Relaxed structures: P-3m1 SiTe2(0001) on F-43m SiC(110)

10 cells of SiTe2(0001) on 9 of SiC(110), with [14-50] along [3-3-2]; the film is strained by +2.0% and −4.9% in the plane and +1.9% along its normal. The learned potential PET-MAD placed the film on the substrate, for up to three pairs of terminations. DFT then relaxed up to 6 Å on each side of the interface, with the rest of the substrate held and the rest of the film rigid, and the same atoms of each slab alone.

The interface (108 C, 128 Si and 40 Te atoms), relaxed in r2SCAN+rVV10:
276
Lattice="9.2285 4.3503 0 -9.2285 8.7007 0 0 0 44.8" pbc="T T F"
C -0.002 1.129 7.268
C -3.079 5.479 7.268
C -0.002 5.479 7.268
C 3.074 5.479 7.268
C 6.15 5.479 7.268
C -6.155 9.83 7.268
C -3.079 9.83 7.268
C -0.002 9.83 7.268
C 3.074 9.83 7.268
Si -1.542 1.952 7.505
Si 1.534 1.952 7.505
Si -4.618 6.303 7.505
Si -1.542 6.303 7.505
Si 1.534 6.303 7.505
Si 4.611 6.303 7.505
Si -4.618 10.653 7.505
Si -1.542 10.653 7.505
Si 1.534 10.653 7.505
Si -0.001 0.003 8.737
Si -3.077 4.353 8.737
Si -0.001 4.353 8.737
Si 3.075 4.353 8.737
Si 6.151 4.353 8.737
Si -6.154 8.703 8.737
Si -3.077 8.703 8.737
Si -0.001 8.703 8.737
Si 3.075 8.703 8.737
C -1.54 3.291 8.774
C 1.536 3.291 8.774
C 4.612 3.291 8.774
C -7.692 7.641 8.774
C -4.616 7.641 8.774
C -1.54 7.641 8.774
C 1.536 7.641 8.774
C 4.612 7.641 8.774
C -1.54 11.992 8.774
C -0.002 1.085 10.319
Si -1.539 2.173 10.345
Si 1.537 2.173 10.345
C -3.078 5.435 10.319
C -0.002 5.435 10.319
C 3.075 5.435 10.319
C 6.151 5.435 10.319
Si -4.616 6.523 10.345
Si -1.539 6.523 10.345
Si 1.537 6.523 10.345
Si 4.613 6.523 10.345
C -6.154 9.785 10.319
C -3.078 9.785 10.319
C -0.002 9.785 10.319
C 3.075 9.785 10.319
Si -4.616 10.873 10.345
Si -1.539 10.873 10.345
Si 1.537 10.873 10.345
Si -0.001 0.002 11.859
C -1.54 3.267 11.863
C 1.536 3.267 11.863
C 4.613 3.267 11.863
Si -3.077 4.353 11.859
Si -0.001 4.353 11.859
Si 3.075 4.353 11.859
Si 6.151 4.353 11.859
C -7.692 7.617 11.863
C -4.616 7.617 11.863
C -1.54 7.617 11.863
C 1.536 7.617 11.863
C 4.613 7.617 11.863
Si -6.153 8.703 11.859
Si -3.077 8.703 11.859
Si -0.001 8.703 11.859
Si 3.075 8.703 11.859
C -1.54 11.967 11.863
C 0 1.088 13.398
Si -1.538 2.175 13.398
Si 1.538 2.175 13.398
Si 4.614 2.175 13.398
C -3.076 5.438 13.398
C 0 5.438 13.398
C 3.076 5.438 13.398
C 6.152 5.438 13.398
Si -4.614 6.525 13.398
Si -1.538 6.525 13.398
Si 1.538 6.525 13.398
Si 4.614 6.525 13.398
C -6.152 9.788 13.398
C -3.076 9.788 13.398
C 0 9.788 13.398
C 3.076 9.788 13.398
Si -1.538 10.876 13.398
Si 1.538 10.876 13.398
Si 0 0 14.936
C -1.538 3.263 14.936
C 1.538 3.263 14.936
C 4.614 3.263 14.936
Si -3.076 4.35 14.936
Si 0 4.35 14.936
Si 3.076 4.35 14.936
Si 6.152 4.35 14.936
C -7.69 7.613 14.936
C -4.614 7.613 14.936
C -1.538 7.613 14.936
C 1.538 7.613 14.936
C 4.614 7.613 14.936
Si -6.152 8.701 14.936
Si -3.076 8.701 14.936
Si 0 8.701 14.936
Si 3.076 8.701 14.936
C -1.538 11.963 14.936
C 0 1.088 16.474
Si -1.538 2.175 16.474
Si 1.538 2.175 16.474
Si 4.614 2.175 16.474
C -3.076 5.438 16.474
C 0 5.438 16.474
C 3.076 5.438 16.474
C 6.152 5.438 16.474
Si -4.614 6.525 16.474
Si -1.538 6.525 16.474
Si 1.538 6.525 16.474
Si 4.614 6.525 16.474
C -6.152 9.788 16.474
C -3.076 9.788 16.474
C 0 9.788 16.474
C 3.076 9.788 16.474
Si -1.538 10.876 16.474
Si 1.538 10.876 16.474
Si 0 0 18.012
C -1.538 3.263 18.012
C 1.538 3.263 18.012
C 4.614 3.263 18.012
Si -3.076 4.35 18.012
Si 0 4.35 18.012
Si 3.076 4.35 18.012
Si 6.152 4.35 18.012
C -7.69 7.613 18.012
C -4.614 7.613 18.012
C -1.538 7.613 18.012
C 1.538 7.613 18.012
C 4.614 7.613 18.012
Si -6.152 8.701 18.012
Si -3.076 8.701 18.012
Si 0 8.701 18.012
Si 3.076 8.701 18.012
C -1.538 11.963 18.012
C 0.006 1.077 19.546
Si -1.531 2.171 19.549
Si 1.538 2.168 19.534
C -3.075 5.439 19.541
C 3.079 5.448 19.55
C 6.158 5.433 19.549
C -0.001 5.451 19.546
Si -1.543 6.531 19.544
Si 1.538 6.534 19.547
Si 4.621 6.525 19.548
Si -4.611 6.526 19.56
C -6.155 9.779 19.555
C -3.081 9.787 19.559
C 0 9.781 19.564
C 3.083 9.781 19.566
Si -4.618 10.871 19.554
Si -1.536 10.872 19.565
Si 1.542 10.866 19.556
C 1.543 3.285 21.049
C -1.536 3.263 21.072
C 4.618 3.272 21.097
Si 6.178 4.341 21.087
Si -3.072 4.353 21.072
Si -0.009 4.352 21.067
Si 3.086 4.353 21.073
C -7.682 7.552 21.103
C -4.614 7.59 21.111
C -1.546 7.623 21.084
C 1.54 7.627 21.091
C 4.618 7.613 21.088
Si -6.153 8.663 21.088
Si -3.089 8.708 21.103
Si -0.015 8.706 21.117
Si 3.088 8.697 21.114
C -1.527 11.938 21.111
Si 0.015 13.012 21.077
Si 1.548 2.133 22.517
C 0.023 1.083 22.566
Si -1.487 2.174 22.637
Si 4.594 2.175 22.626
C 3.1 5.444 22.637
C -3.086 5.452 22.598
C 0.011 5.468 22.618
C 6.17 5.46 22.596
Si -1.565 6.53 22.598
Si 1.547 6.523 22.593
Si 4.662 6.52 22.611
C -6.15 9.788 22.603
Si -4.635 6.533 22.719
C -0.033 9.739 22.716
C 3.092 9.717 22.723
C -3.077 9.845 22.656
Si 1.529 10.809 22.709
Si -1.53 10.933 22.75
C 1.563 3.195 24.038
C -1.451 3.257 24.109
Si -2.905 4.318 24.069
Si 0.018 4.267 24.066
Si 3.036 4.311 24.134
Si 6.195 4.398 24.124
C -7.726 7.545 24.127
Si -9.152 8.632 24.06
Si -6.264 8.566 24.065
Si -3.222 8.668 24.08
C 4.642 3.319 24.204
C 1.539 7.545 24.187
C -1.667 7.629 24.16
C 4.76 7.598 24.186
C -4.69 7.667 24.188
Si -0.057 8.605 24.239
Si 3.133 8.57 24.239
C -1.526 12.126 24.204
Te 1.493 1.717 25.607
Te 1.569 5.934 25.701
Te -2.054 6.13 25.725
Te 5.342 6.238 25.895
Te -4.164 10.631 25.916
Te -0.146 9.931 26.428
Te 3.608 9.436 26.644
Te 8.546 4.479 27.628
Te -0.622 4.024 27.888
Si -3.353 7.719 27.983
Te -6.34 7.844 27.985
Si -2.673 11.57 27.964
Si -0.877 8.196 28.174
Si 3.129 7.501 28.306
Si 2.935 4.981 28.439
Si 6.828 6.535 28.701
Te 2.647 1.557 29.56
Te 5.179 4.281 29.616
Te -2.511 9.678 29.71
Si 0.32 0.73 29.927
Si -3.587 6.253 29.927
Te 1.233 8.414 29.887
Te 4.966 8.105 30.013
Si 2.055 10.873 30.069
Si -0.31 4.465 30.287
Te 2.066 4.817 30.945
Te -1.227 2.244 31.252
Te 0.121 11.783 31.406
Te -1.589 6.273 31.481
Te -5.3 6.934 31.673
Te 1.312 2.75 34.757
Te -2.379 3.621 34.757
Te 7.772 4.491 34.757
Te 4.08 5.361 34.757
Te 0.389 6.231 34.757
Te -3.302 7.101 34.757
Te -6.994 7.971 34.757
Te 3.158 8.841 34.757
Te -0.534 9.711 34.757
Te -4.225 10.581 34.757
Si 0.661 0.704 36.404
Si 3.43 3.314 36.404
Si -0.261 4.184 36.404
Si -3.953 5.054 36.404
Si 6.198 5.924 36.404
Si 2.507 6.795 36.404
Si -1.184 7.665 36.404
Si -4.876 8.535 36.404
Si 1.584 10.275 36.404
Si -2.107 11.145 36.404
Te -0.905 2.157 38.037
Te 5.554 3.897 38.037
Te 1.863 4.767 38.037
Te -1.828 5.637 38.037
Te -5.52 6.507 38.037
Te 4.632 7.377 38.037
Te 0.94 8.247 38.037
Te -2.751 9.117 38.037
Te -6.443 9.987 38.037
Te 0.017 11.727 38.037

The strained slab of P-3m1 SiTe2(0001) alone (20 Si and 40 Te atoms), relaxed in r2SCAN+rVV10:
60
Lattice="9.2285 4.3503 0 -9.2285 8.7007 0 0 0 23.04" pbc="T T F"
Te 1.561 2.554 6.522
Te -2.131 3.426 6.522
Te 8.021 4.296 6.524
Te 4.329 5.165 6.524
Te 0.637 6.034 6.523
Te -3.054 6.906 6.523
Te -6.747 7.772 6.522
Te 3.407 8.645 6.523
Te -0.287 9.515 6.52
Te -3.977 10.385 6.523
Si 0.912 0.518 8.146
Si 3.679 3.128 8.146
Si -0.012 3.997 8.145
Si -3.704 4.87 8.145
Si 6.447 5.74 8.146
Si 2.756 6.609 8.145
Si -0.935 7.479 8.145
Si -4.629 8.349 8.144
Si 1.831 10.086 8.145
Si -1.859 10.959 8.145
Te -0.658 1.96 9.768
Te 5.803 3.702 9.768
Te 2.111 4.572 9.767
Te -1.58 5.441 9.767
Te -5.274 6.311 9.766
Te 4.879 7.183 9.767
Te 1.187 8.05 9.768
Te -2.505 8.921 9.767
Te -6.194 9.792 9.769
Te 0.265 11.531 9.768
Te 1.446 2.528 13.211
Te -2.246 3.398 13.211
Te 7.906 4.268 13.211
Te 4.214 5.138 13.211
Te 0.523 6.009 13.211
Te -3.168 6.879 13.211
Te -6.86 7.749 13.211
Te 3.292 8.619 13.211
Te -0.4 9.489 13.211
Te -4.091 10.359 13.211
Si 0.795 0.482 14.858
Si 3.564 3.092 14.858
Si -0.128 3.962 14.858
Si -3.819 4.832 14.858
Si 6.332 5.702 14.858
Si 2.641 6.572 14.858
Si -1.051 7.442 14.858
Si -4.742 8.312 14.858
Si 1.718 10.053 14.858
Si -1.973 10.923 14.858
Te -0.772 1.934 16.491
Te 5.688 3.674 16.491
Te 1.997 4.545 16.491
Te -1.694 5.415 16.491
Te -5.386 6.285 16.491
Te 4.765 7.155 16.491
Te 1.074 8.025 16.491
Te -2.617 8.895 16.491
Te -6.309 9.765 16.491
Te 0.151 11.505 16.491
